Relaxed structures: P3121 BaZnO2(01-12) on R-3m CuGaO2(01-12)

1 cell of BaZnO2(01-12) on 4 of CuGaO2(01-12), with [2-1-10] along [2-1-10]; the film is strained by +1.0% and −1.8% in the plane and +0.4% along its normal. The learned potential PET-MAD placed the film on the substrate, for up to three pairs of terminations. DFT then relaxed up to 6 Å on each side of the interface, with the rest of the substrate held and the rest of the film rigid, and the same atoms of each slab alone.

The interface (21 Ba, 36 Cu, 36 Ga, 114 O and 21 Zn atoms), relaxed in r2SCAN+rVV10:
228
Lattice="5.92 0 0 0 11.9525 0 0 0 56" pbc="T T F"
O 2.959 1.851 7.609
O 5.919 1.851 7.609
O 2.959 7.828 7.609
O 5.919 7.828 7.609
Cu 0.001 0.082 8.179
Cu 2.961 0.082 8.179
Ga 1.479 2.864 8.196
Ga 4.439 2.864 8.196
Cu 0.001 6.058 8.179
Cu 2.961 6.058 8.179
Ga 1.479 8.841 8.196
Ga 4.439 8.841 8.196
O 0.001 4.229 8.564
O 2.961 4.229 8.564
O 0.001 10.205 8.564
O 2.961 10.205 8.564
O 1.481 2.615 10.113
O 4.441 2.615 10.113
O 1.481 8.591 10.113
O 4.441 8.591 10.113
Ga 0 3.848 10.548
Ga 2.96 3.848 10.548
Ga 0 9.824 10.548
Ga 2.96 9.824 10.548
Cu 1.483 0.838 10.614
Cu 4.442 0.838 10.614
Cu 1.483 6.814 10.614
Cu 4.442 6.814 10.614
O 1.481 5.037 11.087
O 4.441 5.037 11.087
O 1.481 11.013 11.087
O 4.441 11.013 11.087
O 0 3.352 12.486
O 2.96 3.352 12.486
O 0 9.328 12.486
O 2.96 9.328 12.486
Cu 0 1.578 13.016
Cu 2.96 1.578 13.016
Ga 1.48 4.566 13.016
Ga 4.44 4.566 13.016
Cu 0 7.554 13.016
Cu 2.96 7.554 13.016
Ga 1.48 10.543 13.016
Ga 4.44 10.543 13.016
O 0 5.78 13.545
O 2.96 5.78 13.545
O 0 11.757 13.545
O 2.96 11.757 13.545
O 1.48 4.085 14.943
O 4.44 4.085 14.943
O 1.48 10.061 14.943
O 4.44 10.061 14.943
Cu 1.48 2.311 15.472
Cu 4.44 2.311 15.472
Ga 0 5.299 15.472
Ga 2.96 5.299 15.472
Cu 1.48 8.287 15.472
Cu 4.44 8.287 15.472
Ga 0 11.276 15.472
Ga 2.96 11.276 15.472
O 1.48 0.537 16.001
O 4.44 0.537 16.001
O 1.48 6.513 16.001
O 4.44 6.513 16.001
O 0 4.818 17.399
O 2.96 4.818 17.399
O 0 10.794 17.399
O 2.96 10.794 17.399
Ga 1.48 0.056 17.928
Ga 4.44 0.056 17.928
Cu 0 3.044 17.928
Cu 2.96 3.044 17.928
Ga 1.48 6.032 17.928
Ga 4.44 6.032 17.928
Cu 0 9.021 17.928
Cu 2.96 9.021 17.928
O 0 1.27 18.458
O 2.96 1.27 18.458
O 0 7.246 18.458
O 2.96 7.246 18.458
O 1.48 5.551 19.855
O 4.44 5.551 19.855
O 1.48 11.527 19.855
O 4.44 11.527 19.855
Ga 0 0.789 20.385
Ga 2.96 0.789 20.385
Cu 1.48 3.777 20.385
Cu 4.44 3.777 20.385
Ga 0 6.765 20.385
Ga 2.96 6.765 20.385
Cu 1.48 9.754 20.385
Cu 4.44 9.754 20.385
O 1.48 2.003 20.914
O 4.44 2.003 20.914
O 1.48 7.979 20.914
O 4.44 7.979 20.914
O 0 0.308 22.312
O 2.96 0.308 22.312
O 0 6.284 22.312
O 2.96 6.284 22.312
Ga 1.48 1.522 22.841
Ga 4.44 1.522 22.841
Cu 0 4.51 22.841
Cu 2.96 4.51 22.841
Ga 1.48 7.498 22.841
Ga 4.44 7.498 22.841
Cu 0 10.486 22.841
Cu 2.96 10.486 22.841
O 0.019 8.709 23.34
O 2.956 8.71 23.346
O 0.003 2.733 23.379
O 2.942 2.736 23.377
O 4.466 7.045 24.738
O 1.468 1.047 24.801
O 4.417 1.094 24.789
O 1.494 7 24.756
Cu 4.437 5.279 25.206
Cu 4.457 11.259 25.18
Ga 2.908 2.284 25.317
Ga 5.919 2.261 25.326
Cu 1.461 5.232 25.307
Ga 0.051 8.239 25.276
Ga 2.96 8.259 25.269
Cu 1.478 11.211 25.293
O 4.489 9.489 25.639
O 4.413 3.512 25.73
O 1.493 9.442 25.805
O 1.44 3.471 25.889
O 3.078 7.789 27.141
O 5.917 7.807 27.229
O 5.832 1.85 27.303
O 2.958 1.874 27.336
Cu 2.962 5.955 27.443
Ga 4.494 9.181 27.506
Cu 2.991 0.055 27.604
Ga 4.384 3.26 27.594
Cu 5.862 6.018 27.673
Cu 5.885 0.025 27.764
Ga 1.527 9.008 27.901
Ga 1.416 3.042 27.963
O 3.041 10.259 28.053
O 2.927 4.267 28.287
O 5.91 10.195 28.257
O 5.796 4.286 28.353
O 1.96 8.305 29.541
O 1.184 2.46 29.813
Zn 0.825 0.555 30.286
Ba 3.561 6.191 30.443
Zn 0.354 4.145 30.454
Ba 3.707 2.015 30.723
Ba 3.633 10.113 30.668
O 1.181 5.735 30.878
Zn 0.809 7.712 30.87
O 5.179 0.103 31.109
O 5.009 8.061 31.589
O 2.118 0.126 31.651
O 4.808 4.144 31.834
O 2.01 8.009 32.525
Zn 3.763 8.277 33.181
Zn 3.227 0.048 33.342
Ba 0.643 2.01 33.31
Ba 0.622 10.08 33.284
O 3.98 1.775 33.388
Ba 0.522 6.02 33.394
Zn 3.858 3.727 33.543
O 3.922 10.261 33.513
O 2.113 4.083 34.258
O 4.718 7.614 34.671
O 1.784 0.283 34.834
O 5.057 3.833 35.164
Zn 0.871 4.225 35.889
O 1.019 9.549 35.999
Ba 3.5 1.896 36.127
Zn 0.143 7.871 36.126
Ba 3.613 9.894 36.076
Ba 3.612 5.849 36.172
O 1.02 6.193 36.253
Zn 0.869 11.515 36.361
O 5.057 11.914 37.084
O 1.784 3.505 37.415
O 4.744 8.072 37.64
O 2.097 11.623 37.971
Zn 3.831 0.061 38.695
O 3.979 5.386 38.805
Zn 3.103 3.708 38.932
Ba 0.653 5.731 38.882
Ba 0.54 9.686 38.933
Ba 0.652 1.685 38.978
O 3.98 2.029 39.059
Zn 3.829 7.351 39.167
O 2.098 7.751 39.89
O 4.744 11.295 40.222
O 1.784 3.909 40.446
O 5.057 7.459 40.777
Zn 0.871 7.851 41.501
O 1.019 1.222 41.612
Ba 3.613 1.568 41.688
Ba 3.5 5.523 41.74
Zn 0.143 11.497 41.739
Ba 3.612 9.475 41.784
O 1.02 9.819 41.865
Zn 0.869 3.188 41.973
O 5.057 3.588 42.696
O 1.784 7.131 43.028
O 4.755 11.697 43.225
O 2.095 3.316 43.55
Zn 3.806 3.662 44.327
Ba 0.603 5.344 44.404
O 3.981 9.031 44.422
Ba 0.525 1.325 44.536
Ba 0.685 9.447 44.525
O 3.913 5.644 44.634
Zn 3.106 7.367 44.563
Zn 3.845 11.008 44.772
O 2.118 11.486 45.347
O 4.562 2.998 45.961
O 1.849 7.538 46.156
O 5.126 11.145 46.344
Zn 0.307 3.233 47.029
O 0.878 4.964 47.041
Ba 3.489 5.244 47.199
Zn 0.865 11.513 47.199
O 1.013 1.589 47.266
Zn 0.488 6.903 47.252
Ba 3.55 9.213 47.429
Ba 3.529 0.999 47.559
O 4.812 7.137 48.018
O 2.201 11.011 48.355

The strained slab of P3121 BaZnO2(01-12) alone (21 Ba, 42 O and 21 Zn atoms), relaxed in r2SCAN+rVV10:
84
Lattice="5.92 0 0 0 11.9525 0 0 0 32" pbc="T T F"
O 2.269 8.387 6.577
O 4.867 0.314 6.915
Ba 3.604 6.446 7.376
Ba 3.618 10.179 7.53
Zn 0.553 0.531 7.675
Ba 3.557 2.208 7.742
O 1.09 5.858 7.668
Zn 0.929 7.891 7.74
O 0.942 2.468 7.895
Zn 0.392 4.209 7.892
O 5.174 8.24 8.586
O 1.912 11.858 8.781
O 4.65 4.445 8.967
O 2.165 7.934 9.573
Zn 3.897 8.384 10.166
O 3.979 1.805 10.295
Zn 3.17 0.083 10.378
Ba 0.588 6.125 10.404
Ba 0.741 9.962 10.413
Ba 0.668 2.113 10.527
O 4.042 10.366 10.518
Zn 3.869 3.791 10.605
O 2.155 4.14 11.371
O 4.816 7.702 11.707
O 1.846 0.319 11.905
O 5.118 3.87 12.236
Zn 0.933 4.261 12.96
O 1.08 9.585 13.07
Ba 3.675 9.931 13.147
Ba 3.561 1.933 13.198
Ba 3.674 5.885 13.243
Zn 0.205 7.907 13.197
O 1.081 6.229 13.324
Zn 0.931 11.551 13.432
O 5.119 11.95 14.155
O 1.845 3.542 14.487
O 4.806 8.109 14.711
O 2.158 11.659 15.042
Zn 3.893 0.098 15.766
O 4.04 5.422 15.877
Ba 0.714 1.722 16.049
Zn 3.165 3.744 16.004
Ba 0.715 5.767 15.953
Ba 0.601 9.722 16.005
O 4.041 2.066 16.13
Zn 3.891 7.388 16.238
O 2.159 7.787 16.961
O 4.805 11.331 17.293
O 1.846 3.945 17.517
O 5.118 7.496 17.848
Zn 0.933 7.887 18.572
O 1.08 1.258 18.683
Ba 3.675 1.604 18.76
Ba 3.561 5.559 18.811
Zn 0.205 11.533 18.81
Ba 3.674 9.511 18.855
O 1.081 9.855 18.936
Zn 0.931 3.224 19.045
O 5.119 3.624 19.767
O 1.845 7.168 20.099
O 4.816 11.733 20.296
O 2.157 3.353 20.621
Zn 3.867 3.698 21.398
Ba 0.664 5.38 21.476
O 4.042 9.067 21.493
Ba 0.587 1.361 21.607
Zn 3.167 7.403 21.634
Ba 0.746 9.483 21.596
O 3.974 5.68 21.706
Zn 3.906 11.045 21.843
O 2.179 11.523 22.419
O 4.624 3.034 23.033
O 1.911 7.574 23.227
O 5.187 11.181 23.416
Zn 0.369 3.269 24.1
O 0.94 5.001 24.112
O 1.075 1.625 24.337
Ba 3.551 5.28 24.27
Zn 0.549 6.939 24.323
Zn 0.926 11.55 24.27
Ba 3.612 9.249 24.5
Ba 3.591 1.035 24.63
O 4.873 7.174 25.09
O 2.263 11.048 25.427
